Relaxed structures from a DFT study of Si2H6 adsorbed on bare β-Ga2O3(010)

They can include metastable forms and reference structures, such as a clean host or a free molecule. Learned potentials proposed many of the starting structures, and made any amorphous part.

A slab (Ga48H6O72Si2), relaxed in r2SCAN+rVV10 with the first 40 atoms held:
128
Lattice="11.595 0 0 -2.9132 11.8541 0 0 0 29" pbc="T T F"
O 1.456 0.069 5.014
O 7.253 0.069 5.014
O 1.499 3.641 5.036
O 7.296 3.641 5.036
O 4.134 3.983 5
O 9.931 3.983 5
O -1.263 7.878 5.001
O 4.535 7.878 5.001
O 1.372 8.219 5.035
O 7.17 8.219 5.035
O 1.415 11.791 5.014
O 7.213 11.791 5.014
Ga 1.415 1.8 5.404
Ga 7.213 1.8 5.404
Ga -0.049 4.481 5.366
Ga 5.748 4.481 5.366
Ga 2.92 7.38 5.366
Ga 8.718 7.38 5.366
Ga 1.456 10.06 5.404
Ga 7.253 10.06 5.404
Ga 4.34 0.983 6.488
Ga 10.137 0.983 6.488
Ga 3.006 4.064 6.47
Ga 8.803 4.064 6.47
Ga -0.135 7.796 6.471
Ga 5.663 7.796 6.471
Ga -1.469 10.877 6.488
Ga 4.329 10.877 6.488
O 0.099 5.854 6.574
O 5.896 5.854 6.574
O 2.772 6.006 6.574
O 8.57 6.006 6.574
O 0.068 2.008 6.723
O 5.866 2.008 6.723
O 2.818 2.07 6.684
O 8.616 2.07 6.684
O 0.053 9.79 6.684
O 5.85 9.79 6.684
O 2.803 9.852 6.723
O 8.6 9.852 6.723
O 1.496 0 8.088
O 4.295 0.009 8.096
O 10.086 0.006 8.089
O 1.558 3.878 8.126
O 7.362 3.88 8.127
O 4.184 4.069 8.054
O 9.989 4.077 8.058
O -1.321 7.783 8.058
O 4.484 7.791 8.054
O 1.307 7.98 8.127
O 7.111 7.982 8.126
O 4.374 11.851 8.096
Ga 1.323 1.907 8.245
Ga 7.125 1.904 8.246
Ga 0.012 4.929 8.197
Ga 5.804 4.914 8.191
Ga 2.865 6.945 8.191
Ga 8.656 6.931 8.197
Ga 1.544 9.956 8.246
Ga 7.345 9.954 8.245
Ga 3.002 4.023 9.544
Ga 8.81 4.021 9.545
Ga -0.141 7.839 9.544
Ga 5.667 7.837 9.544
Ga 4.317 1.019 9.614
Ga 10.113 1.012 9.601
Ga -1.444 10.847 9.6
Ga 4.352 10.84 9.613
O 0.144 1.853 9.74
O 5.927 1.885 9.732
O 2.763 2.052 9.669
O 8.567 2.068 9.662
O 0.031 5.933 9.717
O 2.818 5.928 9.694
O 5.852 5.932 9.694
O 8.639 5.927 9.718
O 0.102 9.791 9.661
O 5.906 9.807 9.669
O 2.742 9.975 9.732
O 8.526 10.007 9.741
O 4.267 3.956 11.05
O 1.511 3.858 11.107
O 7.28 3.856 11.145
O 10.055 3.911 11.083
O -1.384 7.948 11.083
O 4.404 7.904 11.05
O 1.392 8.004 11.146
O 7.16 8.002 11.107
O 4.231 0.033 11.195
O 10.018 0.094 11.23
O -1.347 11.766 11.229
O 4.438 11.826 11.195
Ga 1.332 1.861 11.327
Ga 7.057 1.891 11.327
Ga -0.008 4.938 11.312
Ga 5.779 4.982 11.305
Ga 2.892 6.877 11.306
Ga 8.678 6.922 11.312
Ga 1.614 9.969 11.329
Ga 7.34 9.999 11.329
Ga 10.168 1.497 12.405
Ga 2.936 4.106 12.373
Ga 8.702 4.144 12.393
Ga -0.031 7.715 12.393
Ga 5.736 7.753 12.373
Ga -1.496 10.364 12.405
Ga 4.325 1.264 12.55
Ga 4.347 10.597 12.552
O 2.84 2.276 12.726
O 5.832 9.585 12.725
O 5.958 1.84 12.832
O 0.194 1.958 12.792
O 8.618 2.314 12.8
O 2.872 5.836 12.784
O 8.674 5.873 12.785
O -0.004 5.987 12.785
O 5.8 6.024 12.784
O 0.054 9.546 12.799
O 8.479 9.902 12.793
O 2.714 10.02 12.834
H 3.882 0.057 13.916
H 4.792 11.806 13.915
Si 6.887 0.415 15.113
Si 1.789 11.446 15.112
H 7.058 1.864 15.292
H 1.613 9.997 15.293
H 4.011 0.321 16.213
H 4.668 11.541 16.213

A slab (Ga48H6O72Si2), relaxed in r2SCAN+rVV10 with the first 40 atoms held:
128
Lattice="11.595 0 0 -2.9132 11.8541 0 0 0 29" pbc="T T F"
O 1.456 0.069 5.014
O 7.253 0.069 5.014
O 1.499 3.641 5.036
O 7.296 3.641 5.036
O 4.134 3.983 5
O 9.931 3.983 5
O -1.263 7.878 5.001
O 4.535 7.878 5.001
O 1.372 8.219 5.035
O 7.17 8.219 5.035
O 1.415 11.791 5.014
O 7.213 11.791 5.014
Ga 1.415 1.8 5.404
Ga 7.213 1.8 5.404
Ga -0.049 4.481 5.366
Ga 5.748 4.481 5.366
Ga 2.92 7.38 5.366
Ga 8.718 7.38 5.366
Ga 1.456 10.06 5.404
Ga 7.253 10.06 5.404
Ga 4.34 0.983 6.488
Ga 10.137 0.983 6.488
Ga 3.006 4.064 6.47
Ga 8.803 4.064 6.47
Ga -0.135 7.796 6.471
Ga 5.663 7.796 6.471
Ga -1.469 10.877 6.488
Ga 4.329 10.877 6.488
O 0.099 5.854 6.574
O 5.896 5.854 6.574
O 2.772 6.006 6.574
O 8.57 6.006 6.574
O 0.068 2.008 6.723
O 5.866 2.008 6.723
O 2.818 2.07 6.684
O 8.616 2.07 6.684
O 0.053 9.79 6.684
O 5.85 9.79 6.684
O 2.803 9.852 6.723
O 8.6 9.852 6.723
O 4.292 0.012 8.099
O 7.291 0.003 8.089
O 10.087 0.005 8.089
O 1.565 3.878 8.122
O 7.356 3.877 8.132
O 4.189 4.074 8.054
O 9.983 4.069 8.059
O -1.315 7.785 8.055
O 4.485 7.791 8.06
O 1.31 7.982 8.124
O 7.11 7.981 8.128
O -1.422 11.847 8.098
Ga 1.329 1.901 8.241
Ga 7.12 1.907 8.247
Ga 0.009 4.915 8.191
Ga 5.807 4.926 8.195
Ga 2.865 6.944 8.193
Ga 8.662 6.935 8.196
Ga 1.544 9.958 8.248
Ga 7.343 9.952 8.245
Ga 3.005 4.033 9.54
Ga -0.13 7.829 9.543
Ga 4.316 1.015 9.621
Ga 10.12 1.01 9.6
Ga 8.804 4.017 9.551
Ga 5.667 7.845 9.552
Ga -1.446 10.835 9.617
Ga 4.348 10.849 9.601
O 0.136 1.879 9.731
O 5.94 1.858 9.744
O 2.765 2.061 9.668
O 8.567 2.054 9.673
O 0.043 5.921 9.704
O 2.836 5.939 9.707
O 5.841 5.939 9.706
O 8.629 5.921 9.707
O 0.107 9.797 9.667
O 5.9 9.807 9.668
O 2.732 9.993 9.74
O 8.525 9.998 9.736
O 4.265 3.949 11.05
O -1.383 7.906 11.049
O 1.507 3.869 11.114
O 7.302 3.858 11.122
O 10.063 3.918 11.086
O 4.41 7.941 11.086
O 1.371 7.993 11.123
O 7.169 8.003 11.116
O 4.224 0.055 11.227
O 10.042 0.089 11.23
O -1.359 11.805 11.208
O 4.448 11.784 11.222
Ga 1.33 1.882 11.301
Ga 7.098 1.869 11.334
Ga -0.011 4.96 11.312
Ga 5.789 4.96 11.304
Ga 2.888 6.905 11.315
Ga 8.683 6.907 11.304
Ga 1.553 9.973 11.333
Ga 7.391 9.993 11.339
Ga 10.181 1.486 12.41
Ga 2.934 4.128 12.369
Ga 8.705 4.139 12.393
Ga -0.061 7.738 12.38
Ga 5.769 7.73 12.391
Ga 4.308 10.399 12.418
Ga 4.379 1.34 12.518
Ga -1.471 10.537 12.537
O 2.847 2.287 12.72
O 0.043 9.567 12.749
O 0.212 1.946 12.808
O 5.979 1.941 12.809
O 8.632 2.304 12.782
O 2.88 5.853 12.788
O 8.67 5.868 12.785
O 0 6.007 12.787
O 5.803 6 12.784
O 5.855 9.568 12.773
O 2.685 9.945 12.811
O 8.521 9.906 12.793
H -1.295 11.816 13.909
H 3.937 0.459 14.337
H 1.935 3.629 14.931
Si 2.566 0.45 14.977
Si 1.673 2.456 15.792
H 0.22 2.21 15.948
H -0.277 11.204 15.97
H 2.27 2.683 17.133

A slab (Ga48H6O72Si2), relaxed in r2SCAN+rVV10 with the first 40 atoms held:
128
Lattice="11.595 0 0 -2.9132 11.8541 0 0 0 29" pbc="T T F"
O 1.456 0.069 5.014
O 7.253 0.069 5.014
O 1.499 3.641 5.036
O 7.296 3.641 5.036
O 4.134 3.983 5
O 9.931 3.983 5
O -1.263 7.878 5.001
O 4.535 7.878 5.001
O 1.372 8.219 5.035
O 7.17 8.219 5.035
O 1.415 11.791 5.014
O 7.213 11.791 5.014
Ga 1.415 1.8 5.404
Ga 7.213 1.8 5.404
Ga -0.049 4.481 5.366
Ga 5.748 4.481 5.366
Ga 2.92 7.38 5.366
Ga 8.718 7.38 5.366
Ga 1.456 10.06 5.404
Ga 7.253 10.06 5.404
Ga 4.34 0.983 6.488
Ga 10.137 0.983 6.488
Ga 3.006 4.064 6.47
Ga 8.803 4.064 6.47
Ga -0.135 7.796 6.471
Ga 5.663 7.796 6.471
Ga -1.469 10.877 6.488
Ga 4.329 10.877 6.488
O 0.099 5.854 6.574
O 5.896 5.854 6.574
O 2.772 6.006 6.574
O 8.57 6.006 6.574
O 0.068 2.008 6.723
O 5.866 2.008 6.723
O 2.818 2.07 6.684
O 8.616 2.07 6.684
O 0.053 9.79 6.684
O 5.85 9.79 6.684
O 2.803 9.852 6.723
O 8.6 9.852 6.723
O 4.291 0.002 8.092
O 7.28 0.005 8.082
O 1.567 3.889 8.13
O 7.369 3.892 8.107
O 4.185 4.084 8.051
O 9.988 4.084 8.062
O -1.312 7.775 8.057
O 4.515 7.775 8.113
O 1.318 7.97 8.134
O -1.419 11.846 8.095
O 7.186 11.853 8.085
Ga 1.332 1.902 8.232
Ga 7.131 1.915 8.235
Ga 0.009 4.928 8.194
Ga 5.813 4.927 8.181
Ga 8.656 6.932 8.203
Ga 2.89 6.951 8.191
O 7.118 7.975 8.155
Ga 1.547 9.946 8.251
Ga 7.336 9.937 8.263
Ga 3.002 4.029 9.528
Ga -0.144 7.827 9.544
Ga 4.328 1.036 9.586
Ga 10.127 1.028 9.582
O 8.577 2.067 9.635
Ga 8.806 4.037 9.555
O 5.897 9.79 9.649
Ga -1.46 10.811 9.593
Ga 4.362 10.832 9.583
O 0.147 1.9 9.713
O 5.918 1.935 9.705
O 2.762 2.064 9.669
O 0.067 5.926 9.717
O 2.839 5.944 9.73
O 5.848 5.918 9.693
O 8.648 5.946 9.734
Ga 5.705 7.832 9.675
O 0.104 9.778 9.666
O 2.747 9.961 9.736
O 8.518 9.97 9.765
O 4.235 3.955 11.043
O 7.362 3.847 11.071
O 10.08 3.913 11.085
O -1.36 7.892 11.092
O 4.413 11.852 11.137
O 4.237 0.067 11.183
O 10.076 0.124 11.193
O 1.525 3.866 11.164
O 4.49 7.903 11.236
O 1.42 8.009 11.168
O -1.329 11.786 11.187
Ga 1.308 1.842 11.285
Ga 7.132 1.887 11.278
Ga -0.015 4.948 11.309
Ga 5.824 4.911 11.257
Ga 8.65 6.93 11.348
Ga 2.949 6.977 11.255
O 7.117 7.977 11.262
Ga 1.606 10.003 11.341
Ga 7.341 10.011 11.396
Ga 10.185 1.464 12.423
Ga 2.959 4.006 12.37
Ga 8.714 4.132 12.405
Ga -0.026 7.759 12.4
Ga -1.461 10.454 12.434
Ga 4.346 10.539 12.441
Ga 4.434 1.356 12.451
O 5.931 9.86 12.641
O 5.81 5.821 12.749
Ga 5.765 7.671 12.75
O 0.085 9.597 12.748
O 0.227 1.919 12.785
O 6.012 1.981 12.761
O 2.888 2.215 12.792
O 8.646 2.304 12.784
O 2.88 5.821 12.827
O 8.783 5.856 12.804
O 0.142 6.012 12.78
O 8.555 9.898 12.813
O 2.718 10.071 12.818
H 1.74 7.728 14.116
H 5.437 7.966 14.231
H 1.047 3.636 14.311
Si 2.364 6.392 14.354
H 3.601 6.633 15.13
Si 0.976 4.769 15.285
H -0.425 5.211 15.454
H 1.511 4.283 16.584

A slab (Ga48H6O72Si2), relaxed in r2SCAN+rVV10 with the first 40 atoms held:
128
Lattice="11.595 0 0 -2.9132 11.8541 0 0 0 29" pbc="T T F"
O 1.456 0.069 5.014
O 7.253 0.069 5.014
O 1.499 3.641 5.036
O 7.296 3.641 5.036
O 4.134 3.983 5
O 9.931 3.983 5
O -1.263 7.878 5.001
O 4.535 7.878 5.001
O 1.372 8.219 5.035
O 7.17 8.219 5.035
O 1.415 11.791 5.014
O 7.213 11.791 5.014
Ga 1.415 1.8 5.404
Ga 7.213 1.8 5.404
Ga -0.049 4.481 5.366
Ga 5.748 4.481 5.366
Ga 2.92 7.38 5.366
Ga 8.718 7.38 5.366
Ga 1.456 10.06 5.404
Ga 7.253 10.06 5.404
Ga 4.34 0.983 6.488
Ga 10.137 0.983 6.488
Ga 3.006 4.064 6.47
Ga 8.803 4.064 6.47
Ga -0.135 7.796 6.471
Ga 5.663 7.796 6.471
Ga -1.469 10.877 6.488
Ga 4.329 10.877 6.488
O 0.099 5.854 6.574
O 5.896 5.854 6.574
O 2.772 6.006 6.574
O 8.57 6.006 6.574
O 0.068 2.008 6.723
O 5.866 2.008 6.723
O 2.818 2.07 6.684
O 8.616 2.07 6.684
O 0.053 9.79 6.684
O 5.85 9.79 6.684
O 2.803 9.852 6.723
O 8.6 9.852 6.723
O 9.977 4.07 8.05
O -1.321 7.791 8.046
O 4.463 7.796 8.049
O 4.294 0.01 8.093
O 7.3 0.001 8.085
O 10.091 0.009 8.104
O 1.57 3.88 8.115
O 7.349 3.877 8.129
O 4.192 4.083 8.059
O 1.306 7.984 8.115
O 7.102 7.987 8.142
O -1.431 11.832 8.12
Ga 1.335 1.89 8.247
Ga 7.118 1.908 8.248
Ga 0.008 4.904 8.186
Ga 5.808 4.931 8.2
Ga 2.846 6.932 8.193
Ga 8.661 6.942 8.192
Ga 1.541 9.959 8.246
Ga 7.357 9.961 8.235
Ga 3.002 4.025 9.544
Ga 8.799 4.017 9.542
Ga -0.132 7.831 9.532
Ga 5.628 7.842 9.525
Ga 4.307 1.015 9.611
Ga 10.119 1.033 9.62
Ga 4.346 10.851 9.591
O 5.937 1.847 9.743
O 0.124 1.908 9.719
O 2.769 2.071 9.652
O 8.561 2.054 9.667
O 0.055 5.926 9.683
O 2.861 5.941 9.716
O 8.589 5.918 9.689
O 5.835 5.952 9.718
O 0.112 9.805 9.662
O 5.909 9.791 9.675
O 2.73 10.002 9.742
O 8.547 9.978 9.741
Ga -1.43 10.85 9.68
O 10.045 3.976 11.048
O -1.4 7.873 11.015
O 1.488 3.881 11.118
O 4.252 3.926 11.072
O 7.293 3.851 11.117
O 1.368 7.988 11.087
O 4.439 7.96 11.099
O 10.048 0.036 11.211
O 4.197 0.082 11.237
O 7.259 8.042 11.23
Ga 7.378 9.993 11.243
O -1.416 11.849 11.236
O 4.458 11.781 11.212
Ga 1.231 1.915 11.335
Ga 7.095 1.868 11.341
Ga 5.781 4.938 11.307
Ga -0.023 4.986 11.303
Ga 8.709 6.841 11.306
Ga 2.889 6.93 11.315
Ga 1.513 9.979 11.329
Ga -0.079 7.768 12.346
Ga 4.324 1.466 12.445
Ga 8.725 4.091 12.381
Ga 2.9 4.155 12.386
Ga 5.799 7.716 12.394
Ga 4.285 10.395 12.384
Ga 10.107 1.271 12.589
O 0.003 9.584 12.627
O 8.602 2.261 12.731
O 5.891 9.616 12.726
O 5.956 1.919 12.804
O 0.1 1.961 12.795
O 2.794 2.335 12.777
O 8.653 5.822 12.799
O 2.883 5.883 12.786
O -0.012 6.04 12.774
O 5.793 5.986 12.778
O 2.69 9.877 12.784
O 8.569 10.197 12.949
Ga -1.202 10.959 12.851
H 6.85 11.84 13.964
H -0.835 11.816 14.067
Si 7.765 10.629 14.328
H 6.569 7.731 14.623
H 8.738 11.277 15.239
Si 6.489 8.999 15.416
H 5.073 9.432 15.505
H 7.01 8.711 16.776
